Relaxed structures: Fm-3m Pt(111) on C2/m NbTe2(20-1)

16 cells of Pt(111) on 3 of NbTe2(20-1), with [1-10] along [010]; the film is strained by +1.0% and −0.9% in the plane and +0.1% along its normal. The learned potential PET-MAD placed the film on the substrate, for up to three pairs of terminations. DFT then relaxed up to 6 Å on each side of the interface, with the rest of the substrate held and the rest of the film rigid, and the same atoms of each slab alone.

The interface (Nb18Pt96Te36), relaxed in r2SCAN+rVV10:
150
Lattice="-11.0349 0 0 -5.5174 -9.7356 0 0 0 38.4" pbc="T T F"
Te -11.04 -4.24 7.09
Te -7.362 -4.24 7.09
Te -3.683 -4.24 7.09
Te -9.196 -1.142 7.052
Te -5.518 -1.142 7.052
Te -1.839 -1.142 7.052
Te -12.878 -7.592 7.577
Te -9.199 -7.592 7.577
Te -5.521 -7.592 7.577
Nb -9.202 -3.236 9.016
Nb -5.524 -3.236 9.016
Nb -1.845 -3.236 9.016
Nb -11.033 -0.468 8.969
Nb -7.354 -0.468 8.969
Nb -3.676 -0.468 8.969
Nb -11.038 -6.013 9.088
Nb -7.36 -6.013 9.088
Nb -3.682 -6.013 9.088
Te -14.717 -8.621 10.443
Te -11.039 -8.621 10.443
Te -7.361 -8.621 10.443
Te -11.038 -2.27 10.935
Te -7.36 -2.27 10.935
Te -3.682 -2.27 10.935
Te -12.877 -5.327 10.992
Te -9.198 -5.327 10.992
Te -5.52 -5.327 10.992
Te -9.236 -1.119 13.74
Te -1.803 -1.12 13.736
Te -12.973 -7.767 13.755
Te -9.112 -7.765 13.763
Te -5.519 -7.752 13.754
Te -5.522 -1.043 14.009
Te -11.045 -4.465 14.237
Te -7.331 -4.481 14.388
Te -3.721 -4.485 14.386
Nb -11.053 -7.042 15.545
Nb -14.797 -7.048 15.729
Nb -7.282 -7.049 15.725
Nb -11.044 -0.082 15.707
Nb -7.644 -0.077 15.743
Nb -3.402 -0.093 15.739
Nb -9.234 -2.886 15.756
Nb -1.815 -2.89 15.756
Nb -5.516 -2.894 15.911
Te -12.822 -5.468 17.184
Te -9.241 -5.468 17.179
Te -11.042 -8.827 17.47
Te -5.512 -5.478 17.463
Te -11.045 -2.196 17.633
Te -7.328 -8.812 17.747
Te -3.629 -2.151 17.738
Te -7.421 -2.148 17.727
Te -14.773 -8.81 17.761
Pt -12.419 -5.587 19.771
Pt -9.616 -5.587 19.768
Pt -11.014 -8.039 19.932
Pt -6.852 -5.567 19.939
Pt -4.143 -5.564 19.942
Pt -13.75 -7.986 20.032
Pt -8.269 -7.986 20.036
Pt -11.016 -3.171 20.003
Pt -8.239 -3.177 20.031
Pt -2.755 -3.174 20.031
Pt -5.488 -7.981 20.078
Pt -6.87 -0.753 20.092
Pt -9.631 -0.683 20.107
Pt -4.116 -0.746 20.094
Pt -1.349 -0.679 20.107
Pt -5.497 -3.176 20.153
Pt -12.379 -7.141 22.213
Pt -9.637 -7.142 22.212
Pt -11.011 -4.743 22.159
Pt -8.253 -4.744 22.239
Pt -2.735 -4.742 22.245
Pt -11.008 -9.588 22.332
Pt -6.87 -7.153 22.332
Pt -4.109 -7.15 22.335
Pt -9.636 -2.293 22.328
Pt -1.355 -2.295 22.329
Pt -13.758 -9.579 22.371
Pt -8.256 -9.582 22.374
Pt -5.49 -9.585 22.397
Pt -5.494 -4.747 22.373
Pt -6.882 -2.305 22.402
Pt -4.108 -2.305 22.404
Pt -13.727 -6.312 24.547
Pt -10.99 -6.305 24.504
Pt -8.253 -6.312 24.545
Pt -12.36 -3.909 24.534
Pt -9.625 -3.91 24.533
Pt -15.119 -8.743 24.606
Pt -12.359 -8.723 24.573
Pt -9.616 -8.723 24.574
Pt -6.857 -8.742 24.606
Pt -5.474 -6.322 24.594
Pt -6.872 -3.902 24.603
Pt -4.079 -3.901 24.605
Pt -10.989 -1.472 24.597
Pt -8.24 -1.456 24.604
Pt -2.704 -1.454 24.606
Pt -5.473 -1.438 24.617
Pt -13.726 -7.925 26.824
Pt -10.968 -7.925 26.824
Pt -8.209 -7.925 26.824
Pt -5.45 -7.925 26.824
Pt -12.347 -5.491 26.824
Pt -9.588 -5.491 26.824
Pt -6.83 -5.491 26.824
Pt -4.071 -5.491 26.824
Pt -10.968 -3.057 26.824
Pt -8.209 -3.057 26.824
Pt -5.45 -3.057 26.824
Pt -2.692 -3.057 26.824
Pt -9.588 -0.623 26.824
Pt -6.83 -0.623 26.824
Pt -4.071 -0.623 26.824
Pt -1.312 -0.623 26.824
Pt -13.724 -9.543 29.074
Pt -10.965 -9.543 29.074
Pt -8.206 -9.543 29.074
Pt -5.447 -9.543 29.074
Pt -12.344 -7.109 29.074
Pt -9.586 -7.109 29.074
Pt -6.827 -7.109 29.074
Pt -4.068 -7.109 29.074
Pt -10.965 -4.675 29.074
Pt -8.206 -4.675 29.074
Pt -5.447 -4.675 29.074
Pt -2.689 -4.675 29.074
Pt -9.586 -2.241 29.074
Pt -6.827 -2.241 29.074
Pt -4.068 -2.241 29.074
Pt -1.309 -2.241 29.074
Pt -15.101 -8.726 31.363
Pt -12.342 -8.726 31.363
Pt -9.583 -8.726 31.363
Pt -6.825 -8.726 31.363
Pt -13.721 -6.292 31.363
Pt -10.963 -6.292 31.363
Pt -8.204 -6.292 31.363
Pt -5.445 -6.292 31.363
Pt -12.342 -3.858 31.363
Pt -9.583 -3.858 31.363
Pt -6.825 -3.858 31.363
Pt -4.066 -3.858 31.363
Pt -10.963 -1.424 31.363
Pt -8.204 -1.424 31.363
Pt -5.445 -1.424 31.363
Pt -2.687 -1.424 31.363

The strained slab of Fm-3m Pt(111) alone (Pt96), relaxed in r2SCAN+rVV10:
96
Lattice="-11.0349 0 0 -5.5174 -9.7356 0 0 0 25.6" pbc="T T F"
Pt -13.82 -7.871 7.148
Pt -11.061 -7.871 7.149
Pt -8.303 -7.871 7.149
Pt -5.544 -7.871 7.149
Pt -12.441 -5.437 7.148
Pt -9.682 -5.438 7.148
Pt -6.923 -5.438 7.149
Pt -4.164 -5.438 7.149
Pt -11.061 -3.004 7.149
Pt -8.302 -3.004 7.149
Pt -5.544 -3.004 7.149
Pt -2.785 -3.003 7.149
Pt -9.682 -0.57 7.149
Pt -6.923 -0.569 7.149
Pt -4.164 -0.57 7.149
Pt -1.406 -0.569 7.149
Pt -13.808 -9.474 9.438
Pt -11.05 -9.474 9.439
Pt -8.291 -9.474 9.439
Pt -5.532 -9.474 9.439
Pt -12.43 -7.04 9.439
Pt -9.671 -7.04 9.439
Pt -6.912 -7.04 9.439
Pt -4.153 -7.04 9.439
Pt -11.05 -4.606 9.439
Pt -8.292 -4.606 9.439
Pt -5.533 -4.606 9.439
Pt -2.774 -4.606 9.439
Pt -9.671 -2.172 9.439
Pt -6.912 -2.172 9.439
Pt -4.153 -2.172 9.439
Pt -1.395 -2.172 9.439
Pt -15.144 -8.631 11.686
Pt -12.385 -8.63 11.686
Pt -9.627 -8.631 11.686
Pt -6.868 -8.631 11.686
Pt -13.765 -6.197 11.686
Pt -11.006 -6.197 11.686
Pt -8.247 -6.197 11.686
Pt -5.489 -6.197 11.686
Pt -12.386 -3.763 11.686
Pt -9.627 -3.763 11.686
Pt -6.868 -3.763 11.686
Pt -4.109 -3.763 11.686
Pt -11.006 -1.329 11.686
Pt -8.247 -1.329 11.686
Pt -5.489 -1.329 11.686
Pt -2.73 -1.329 11.686
Pt -13.755 -7.811 13.924
Pt -10.997 -7.811 13.924
Pt -8.238 -7.811 13.924
Pt -5.479 -7.811 13.924
Pt -12.376 -5.378 13.924
Pt -9.617 -5.378 13.924
Pt -6.859 -5.378 13.924
Pt -4.1 -5.378 13.924
Pt -10.997 -2.944 13.924
Pt -8.238 -2.944 13.924
Pt -5.479 -2.944 13.924
Pt -2.72 -2.944 13.924
Pt -9.617 -0.51 13.924
Pt -6.859 -0.51 13.924
Pt -4.1 -0.51 13.924
Pt -1.341 -0.51 13.924
Pt -13.753 -9.43 16.174
Pt -10.994 -9.43 16.174
Pt -8.235 -9.43 16.174
Pt -5.476 -9.43 16.174
Pt -12.373 -6.996 16.174
Pt -9.614 -6.996 16.174
Pt -6.856 -6.996 16.174
Pt -4.097 -6.996 16.174
Pt -10.994 -4.562 16.174
Pt -8.235 -4.562 16.174
Pt -5.476 -4.562 16.174
Pt -2.718 -4.562 16.174
Pt -9.614 -2.128 16.174
Pt -6.856 -2.128 16.174
Pt -4.097 -2.128 16.174
Pt -1.338 -2.128 16.174
Pt -15.13 -8.613 18.463
Pt -12.371 -8.613 18.463
Pt -9.612 -8.613 18.463
Pt -6.854 -8.613 18.463
Pt -13.75 -6.179 18.463
Pt -10.992 -6.179 18.463
Pt -8.233 -6.179 18.463
Pt -5.474 -6.179 18.463
Pt -12.371 -3.745 18.463
Pt -9.612 -3.745 18.463
Pt -6.854 -3.745 18.463
Pt -4.095 -3.745 18.463
Pt -10.992 -1.311 18.463
Pt -8.233 -1.311 18.463
Pt -5.474 -1.311 18.463
Pt -2.715 -1.311 18.463
